Relaxed structures: amorphous Si66B34 oxynitride with 39% N

A learned potential made each cell by melting and quenching, and DFT then relaxed it at 0 K.

A cell of the glass, with its volume free (B14N24O37Si26), relaxed in r2SCAN+rVV10:
101
Lattice="10.8045 0 0 0 10.8045 0 0 0 10.8045" pbc="T T T"
Si 6.322 1.289 0.025
B 8.765 8.745 0.18
Si 4.126 2.341 0.31
O 0.936 8.331 0.336
N 5.189 8.837 0.447
B 3.785 9.343 0.373
O 0.072 1.586 0.598
B 7.868 4.599 0.663
O 6.942 10.794 0.718
N 9.075 3.718 0.757
N 2.78 1.863 1.109
N 5.611 2.297 1.222
O 4.523 5.735 1.212
N 2.902 9.948 1.287
O 0.267 5.514 1.442
N 8.109 8.584 1.356
Si 6.497 9.368 1.407
O 7.855 5.672 1.537
Si 1.868 8.616 1.664
Si 1.211 1.88 1.77
O 2.816 7.301 1.864
B 3.019 0.473 2.043
B 3.405 6.062 1.995
Si 10.194 4.269 2.059
O 0.486 3.161 2.514
O 4.272 0.519 2.775
Si 5.423 1.636 2.79
N 1.733 0.727 2.878
N 2.955 5.11 2.894
O 0.906 8.959 2.925
Si 8.024 5.614 3.144
Si 8.132 8.514 3.091
N 6.529 9.204 3.143
O 6.801 0.964 3.337
O 9.326 4.659 3.369
O 5.059 2.888 3.742
O 6.599 5.158 3.742
O 8.428 7.062 3.696
B 2.336 4.626 3.881
Si 1.319 10.262 3.859
N 8.776 9.689 4.139
Si 7.198 10.449 4.191
Si 6.12 3.81 4.495
O 7.5 2.94 4.634
O 2.581 9.648 4.703
O 0.084 10.628 4.837
B 9.954 9.636 4.991
N 1.833 4.328 5.116
B 3.549 10.169 5.478
O 10.115 3.03 5.745
O 3.605 0.715 5.787
O 5.325 4.192 5.846
Si 8.507 3.186 5.862
O 10.272 8.633 5.871
N 6.883 10.662 5.865
O 8.345 4.794 6.07
O 4.466 9.331 6.072
Si 0.831 3.376 6.151
O 1.327 6.772 6.258
O 1.434 1.956 6.505
Si 2.175 5.409 6.454
B 5.125 5.304 6.6
B 6.869 0.984 6.837
O 3.753 5.651 6.85
Si 0.068 7.57 6.93
Si 5.742 9.873 6.919
Si 2.716 1.203 7.058
N 7.802 2.098 7.053
N 6.256 5.979 7.181
O 1.245 4.409 7.409
Si 8.06 5.583 7.467
N 9.504 6.743 7.548
N 5.777 0.587 7.752
O 6.095 8.653 7.947
N 2.232 10.694 7.94
N 3.777 2.225 8.035
B 1.558 9.614 8.05
N 0.981 8.377 8.302
Si 6.132 7.106 8.422
O 8.211 4.285 8.506
B 4.848 1.235 8.619
Si 8.195 2.665 8.621
B 3.826 3.259 8.893
O 7.629 6.693 9.005
O 9.688 2.249 9.114
Si 9.18 7.274 9.154
N 5.124 6.663 9.699
N 9.144 8.824 9.744
O 7.292 2.022 9.784
Si 1.759 7.847 9.811
O 1.725 6.21 9.914
N 4.807 1.126 10.01
N 3.332 8.479 10.035
N 4.165 3.861 10.052
O 9.919 6.203 10.105
O 0.571 3.896 10.238
B 4.61 7.871 10.314
Si 10.198 2.788 10.545
Si 0.451 5.472 10.618
O 6.691 4.546 10.718
Si 5.194 5.226 10.656

A cell of the glass, with its volume free (B13N23O37Si26), relaxed in r2SCAN+rVV10:
99
Lattice="10.6423 0 0 0 10.6423 0 0 0 10.6423" pbc="T T T"
N 6.417 4.69 0.099
N 3.608 5.59 0.138
O 0.603 7.309 0.126
Si 6.877 3.027 0.212
Si 10.325 5.935 0.18
Si 2.358 4.382 0.322
Si 3.469 9.562 0.482
N 8.836 5.947 0.843
N 0.748 4.751 0.896
Si 7.238 5.821 1.186
O 3.201 8.108 1.205
O 2.956 3.217 1.278
Si 4.065 6.73 1.35
N 5.807 6.973 1.497
O 0.607 9.995 1.468
O 3.684 10.585 1.736
N 6.662 2.52 1.785
Si 0.082 4.082 2.334
O 9.955 2.635 2.353
O 1.38 1.504 2.639
Si 2.476 2.728 2.734
B 0.002 1.548 2.8
B 0.308 9.991 2.788
N 7.135 5.415 2.942
O 4.039 5.978 2.85
B 6.472 2.793 3.045
Si 5.683 6.298 3.099
Si 4.081 0.484 3.199
N 10.029 0.335 3.338
O 3.801 2.07 3.367
N 1.527 3.921 3.411
O 5.608 0.073 3.529
N 10.001 5.09 3.495
N 8.756 7.6 3.554
O 1.067 9.185 3.581
O 1.508 6.63 3.698
Si 8.559 5.945 3.787
B 8.316 8.712 3.978
Si 0.886 5.223 4.236
O 6.199 2.968 4.308
B 9.144 0.292 4.492
Si 1.505 7.988 4.481
N 7.995 9.94 4.512
O 3.19 10.552 4.462
O 5.523 6.95 4.597
Si 6.39 10.455 4.934
O 3.139 8.081 5.06
O 8.412 5.724 5.399
Si 4.274 6.877 5.617
N 9.354 1.062 5.689
B 6.47 2.509 5.721
Si 3.583 9.678 5.737
O 6.616 1.105 5.804
O 1.176 5.257 5.83
O 0.789 8.032 5.914
N 5.268 9.531 5.881
N 3.681 5.335 6.091
N 7.786 3.1 6.247
B 2.354 4.76 6.323
Si 7.846 4.756 6.537
B 8.588 1.958 6.582
N 5.282 2.867 6.736
O 6.31 5.338 6.73
Si 4.961 4.508 6.941
B 9.683 0.44 6.976
O 4.68 7.552 7.033
B 5.479 8.687 7.045
O 2.275 3.634 7.066
N 2.585 9.822 7.136
Si 1.038 8.968 7.206
O 10.482 10.022 7.227
N 8.927 1.277 7.886
O 8.639 5.046 7.904
O 6.228 9.017 8.086
O 1.53 1.449 8.161
Si 1.406 3.062 8.327
Si 5.08 2.391 8.358
Si 2.661 0.333 8.484
O 4.064 1.143 8.471
N 10.405 3.393 8.517
B 9.804 4.724 8.511
O 1.072 8.009 8.507
O 4.705 4.341 8.616
O 10.416 5.709 9.192
Si 9.483 2.118 9.264
O 5.579 6.884 9.449
O 2.284 3.617 9.547
Si 6.069 8.458 9.637
O 5.972 2.27 9.666
B 0.393 8.097 9.693
Si 5.109 5.393 9.916
N 10.128 9.259 9.877
N 2.222 10.27 10.039
B 8.784 9.04 10.117
O 8.378 2.771 10.238
O 4.8 9.34 10.219
O 10.481 1.243 10.257
N 7.546 8.776 10.322
Si 0.53 10.46 10.574

A cell of the glass, with its volume free (B14N24O37Si26), relaxed in r2SCAN+rVV10:
101
Lattice="11.2652 0 0 0 11.2652 0 0 0 11.2652" pbc="T T T"
Si 0.842 2.357 0.002
O 2.224 1.469 0.093
N 7.263 6.96 0.239
B 9.821 0.741 0.347
N 3.323 4.303 0.341
O 0.987 5.68 0.513
O 9.49 8.656 0.613
Si 8.93 7.133 0.728
Si 6.292 5.763 0.981
O 10.142 11.154 1.347
O 0.704 3.147 1.445
N 4.73 6.35 1.418
Si 0.902 4.732 1.862
Si 3.68 4.997 1.862
Si 9.837 9.656 1.865
B 4.585 7.568 2.032
N 9.01 6.6 2.319
O 6.974 5.2 2.353
O 2.262 5.269 2.566
O 11.164 9.087 2.6
N 4.354 8.61 2.749
O 8.533 9.701 2.812
B 8.102 5.635 2.944
O 11.083 5.024 2.975
O 4.43 4.25 3.118
Si 10.074 6.111 3.574
O 2.009 7.954 3.84
O 9.108 2.372 3.857
O 7.464 0.586 4.034
Si 0.521 8.484 3.978
Si 3.614 8.027 4.143
N 8.75 5.202 4.184
Si 8.138 10.393 4.219
B 7.873 1.842 4.294
O 10.799 7.253 4.421
O 4.176 6.523 4.51
Si 4.104 4.906 4.593
Si 8.788 3.659 4.868
O 7.066 9.466 4.961
N 7.27 2.879 5.117
O 2.604 4.565 5.136
O 9.511 10.536 5.076
O 0.439 9.582 5.158
O 3.837 8.963 5.433
O 5.14 4.364 5.715
B 10.534 9.959 5.773
O 0.663 2.207 6.041
Si 6.306 3.474 6.366
N 9.65 3.527 6.357
B 2.378 4.947 6.426
N 7.171 7.245 6.459
Si 6.993 8.872 6.468
B 10.866 2.91 6.664
O 1.658 6.043 6.783
Si 3.961 9.042 7.033
N 10.466 9.793 7.184
B 1.172 2.133 7.359
O 5.895 2.203 7.352
O 3.046 4.203 7.379
N 7.306 4.537 7.363
N 5.553 9.509 7.38
O 2.787 10.128 7.51
N 8.004 9.838 7.56
Si 7.069 6.189 7.658
O 3.479 7.657 7.718
O 2.254 1.471 7.833
Si 8.753 3.735 7.88
B 9.299 10.262 7.928
N 0.094 2.853 8.033
Si 2.082 6.9 8.154
Si 0.479 9.383 8.213
B 6.778 1.704 8.262
Si 2.382 0.024 8.552
N 8.091 2.319 8.613
B 3.372 4.627 8.633
Si 6.623 10.111 8.561
N 0.897 7.92 8.659
O 5.998 6.566 8.915
N 9.857 4.549 9.01
O 8.35 6.558 9.028
N 6.72 0.462 9.075
B 11.137 3.739 9.123
N 0.823 10.833 9.091
N 9.583 11.15 9.087
O 4.394 3.953 9.222
N 2.582 5.685 9.29
B 10.907 0.275 9.6
Si 8.302 0.936 9.624
O 3.572 0.061 9.673
B 9.385 5.75 9.669
O 6.822 9.001 9.804
Si 6.997 7.398 9.884
N 0.914 3.654 10.155
N 10.908 1.235 10.742
Si 1.953 4.945 10.677
Si 3.684 1.221 10.778
Si 4.729 3.655 10.796
O 9.734 6.191 10.902
N 5.003 2.045 11.084
O 8.525 1.02 11.245
O 6.036 4.522 11.259

A cell of the glass, with its volume free (B13N23O37Si26), relaxed in r2SCAN+rVV10:
99
Lattice="10.6521 0 0 0 10.6521 0 0 0 10.6521" pbc="T T T"
O 5.129 0.138 0.238
Si 5.448 4.321 0.215
O 0.217 7.456 0.184
O 1.339 4.657 0.841
B 6.34 0.334 0.858
O 2.391 0.885 0.911
Si 0.23 3.446 0.93
N 6.687 1.749 1.011
O 7.159 9.939 1.139
O 9.601 4.235 1.51
O 9.277 9.066 1.646
Si 10.556 8.08 1.663
N 6.032 4.045 1.824
B 8.287 9.947 1.93
B 1.755 1.333 2.017
O 0.816 2.323 1.965
B 6.273 2.631 2.056
O 1.176 8.974 2.152
O 10.297 6.771 2.568
Si 9.498 5.356 2.707
O 7.944 5.742 2.811
N 5.323 6.543 2.838
B 4.52 7.528 2.935
O 8.328 0.188 2.989
Si 6.38 5.264 3.061
N 2.186 0.683 3.266
O 6.139 2.128 3.315
N 3.627 8.51 3.346
Si 2.156 9.568 3.29
O 10.211 4.626 3.952
B 5.422 1.532 4.292
Si 7.632 10.571 4.426
O 1.683 3.147 4.469
O 7.857 8.963 4.543
Si 2.562 1.778 4.574
N 5.958 0.249 4.726
N 6.527 4.798 4.751
N 4.234 2.127 4.893
N 1.836 9.144 4.926
Si 3.328 8.348 5.049
Si 0.312 3.772 5.084
O 0.025 0.158 5.447
B 7.24 5.86 5.525
O 9.931 2.616 5.586
O 8.225 0.733 5.685
B 7.821 8.234 5.676
B 7.236 4.07 5.802
O 3.608 6.926 5.758
N 6.788 7.187 5.814
O 4.092 9.381 6.006
N 8.297 5.064 6.149
Si 1.43 10.335 6.097
N 2.379 1.143 6.199
Si 9.681 1.156 6.214
Si 5.378 10.301 6.22
N 0.462 4.692 6.497
Si 3.949 1.902 6.609
O 6.753 3.101 6.671
O 8.725 8.533 6.675
O 6.308 9.336 7.076
O 4.972 0.82 7.242
B 3.469 6.927 7.153
Si 9.558 4.872 7.3
Si 6.087 7.71 7.301
O 1.12 9.63 7.523
O 2.202 6.754 7.602
N 4.314 3.249 7.699
Si 1.21 5.496 7.796
N 9.911 0.926 7.929
Si 6.018 3.65 8.047
N 4.583 7.186 8.026
B 8.477 8.327 8.021
O 6.616 5.185 8.149
O 9.135 3.541 8.159
N 10.328 6.038 8.385
N 7.299 7.604 8.485
Si 10.568 10.044 8.556
N 2.013 4.48 8.896
N 9.522 8.704 8.938
Si 9.468 2.209 9.016
Si 3.21 3.256 9.009
O 2.556 1.763 9.098
Si 7.126 6.194 9.404
Si 9.847 7.114 9.627
O 8.125 1.641 9.729
N 6.31 3.274 9.723
O 3.267 9.941 9.713
Si 4.519 7.046 9.818
O 0.709 10.527 9.897
Si 2.208 0.477 10.024
O 10.509 2.671 10.2
O 8.539 6.254 10.222
B 7.062 2.244 10.348
B 4.462 9.732 10.343
N 5.735 5.974 10.386
O 3.073 6.564 10.425
O 4.946 8.475 10.438
N 3.813 3.916 10.516
Si 2.504 5.038 10.451

A cell of the glass, with its volume free (B13N23O35Si25), relaxed in r2SCAN+rVV10:
96
Lattice="10.3903 0 0 0 10.3903 0 0 0 10.3903" pbc="T T T"
N 2.415 0.486 0.043
Si 1.921 2.119 0.023
N 2.035 5.784 0.05
Si 2.963 4.357 0.242
B 9.53 2.599 0.471
N 6.283 2.736 0.565
Si 8.291 5.006 0.593
N 9.711 5.979 0.553
Si 2.274 7.419 0.629
N 4.628 4.484 0.734
Si 7.37 1.445 0.944
B 5.133 3.203 1.244
N 2.296 3.191 1.349
O 3.808 7.615 1.251
N 8.801 2.051 1.666
O 1.042 7.68 1.694
O 6.48 0.387 1.825
Si 10.114 6.768 2.093
N 4.463 2.313 2.222
O 8.08 4.705 2.18
B 3.014 2.481 2.363
O 8.686 7.471 2.522
B 4.438 7.735 2.453
Si 5.148 0.794 2.656
Si 8.343 3.258 2.824
O 4.072 10.013 2.771
N 5.807 7.519 3.061
O 2.366 1.833 3.372
O 6.89 2.81 3.426
O 0.195 5.888 3.43
Si 7.485 7.767 3.585
N 3.625 7.678 3.73
O 1.741 9.7 3.884
O 9.264 3.429 4.135
B 4.867 7.068 4.144
Si 3.287 9.29 4.066
Si 1.433 0.859 4.227
O 10.255 1.113 4.168
O 7.813 9.273 4.172
O 5.77 0.67 4.281
Si 6.657 2.02 4.793
O 7.532 6.825 4.937
Si 0.346 6.173 5.046
Si 9.53 2.18 5.149
O 10.198 7.71 5.131
O 5.043 6.203 5.155
N 8.053 1.375 5.466
N 3.913 10.058 5.52
B 5.318 10.232 5.493
O 5.534 2.74 5.64
O 1.849 5.888 5.634
Si 7.982 10.014 5.625
O 1.712 1.113 5.784
Si 6.436 6.317 6.021
O 9.821 5.321 6.117
B 10.31 8.582 6.187
N 6.366 9.902 6.364
O 10.255 2.789 6.46
O 6.736 4.841 6.534
N 9.23 9.436 6.621
Si 2.994 0.727 6.652
B 2.687 5.725 6.724
O 1.131 8.561 6.823
B 5.08 2.642 6.933
N 3.751 2.204 7.148
O 3.002 4.468 7.162
Si 9.83 4.157 7.25
N 6.071 7.309 7.338
B 7.07 3.923 7.471
N 3.128 6.901 7.493
O 8.355 3.819 7.827
B 3.072 3.307 7.907
Si 6.366 8.933 7.853
N 6.046 3.008 7.976
N 2.589 10.331 8.044
Si 1.745 7.738 8.071
B 9.118 9.581 8.167
Si 4.617 7.25 8.293
O 0.435 6.859 8.506
O 7.79 9.207 8.549
O 0.295 4.444 8.598
N 4.887 8.91 8.815
N 10.145 9.906 9.021
N 2.69 3.24 9.291
Si 1.347 9.999 9.313
Si 3.784 10.231 9.275
O 4.892 1.031 9.393
Si 6.15 2.035 9.384
O 4.792 6.113 9.434
Si 0.472 5.703 9.647
N 2.158 8.428 9.623
O 7.515 1.126 9.723
O 8.889 3.664 10.289
B 5.494 5.364 10.33
O 0.282 2.106 10.358
O 6.875 5.496 10.363

A cell of the glass, with its volume free (B13N23O37Si26), relaxed in r2SCAN+rVV10:
99
Lattice="10.6576 0 0 0 10.6576 0 0 0 10.6576" pbc="T T T"
N 0.566 5.018 0.098
Si 4.895 4.214 0.216
O 0.35 7.389 0.268
O 3.312 4.557 0.395
N 8.155 4.962 0.423
O 6.865 7.385 0.366
O 9.666 2.869 0.545
Si 1.826 3.957 0.521
N 5.317 9.746 0.475
N 0.499 0.478 0.565
N 3.326 1.07 0.58
Si 10.2 9.694 0.554
N 8.734 0.219 0.791
Si 9.952 1.492 1.275
Si 6.152 8.487 1.317
Si 3.878 10.29 1.393
B 10.568 7.409 1.572
N 2.831 9.002 1.564
N 5.71 4.545 1.653
B 7.612 10.65 1.773
O 1.529 3.498 2.04
Si 7.421 4.665 1.969
N 10.314 8.752 1.992
B 3.553 7.976 2.081
O 7.293 9.382 2.123
O 7.138 1.188 2.194
N 5.013 7.733 2.301
O 10.432 6.355 2.4
O 4.47 0.188 2.821
O 8.131 5.892 2.846
O 2.976 6.823 2.882
N 10.235 1.788 2.955
N 7.264 3.443 3.176
B 9.437 5.885 3.242
B 7.428 2.039 3.253
Si 1.123 2.558 3.271
Si 5.542 3.998 3.335
B 0.071 9.031 3.34
O 2.245 1.425 3.465
O 4.563 2.731 3.504
Si 4.707 6.732 3.661
Si 3.865 1.312 3.818
N 5.273 5.344 4.229
N 1.128 8.422 4.215
N 10.31 10.054 4.266
Si 9.587 0.934 4.354
N 7.942 1.376 4.433
O 9.841 5.349 4.418
Si 2.363 7.278 4.387
O 1.006 3.457 4.599
N 3.966 7.691 4.939
B 0.873 9.625 4.949
O 1.743 5.952 5.051
Si 0.545 4.892 5.181
N 3.968 0.835 5.429
B 2.874 0.203 5.675
O 10.059 1.308 5.854
O 6.455 3.278 5.912
O 1.742 10.231 5.852
Si 7.488 1.953 5.999
B 7.531 4.112 6.363
O 7.749 5.468 6.394
Si 4.56 7.774 6.542
O 7.171 0.519 6.728
O 0.183 4.729 6.74
N 8.538 3.148 6.752
O 5.372 9.194 6.911
O 5.748 6.796 7.055
Si 7.353 6.765 7.302
O 3.147 7.364 7.265
N 8.135 8.398 7.256
Si 6.843 9.723 7.409
O 10.348 10.051 7.351
Si 10.113 0.978 7.458
Si 9.978 3.626 7.546
O 0.26 2.32 7.869
O 0.495 7.804 7.957
Si 9.777 8.708 8.065
Si 2.102 7.743 8.427
O 8.97 1.003 8.689
O 7.761 6.368 8.813
O 2.031 0.505 8.94
O 9.503 4.295 8.918
O 2.913 9.036 8.989
B 3.179 10.376 8.976
N 6.832 10.067 9.14
N 4.462 0.366 9.187
O 2.044 6.56 9.531
N 9.494 9.201 9.715
Si 8.37 10.527 9.687
O 5.663 5.224 9.839
B 5.544 10.223 9.812
B 4.296 1.482 10.189
O 1.607 2.721 10.178
O 4.957 2.673 10.216
Si 7.064 5.992 10.2
Si 1.833 1.152 10.425
B 0.996 6.311 10.36
Si 9.642 4.34 10.505
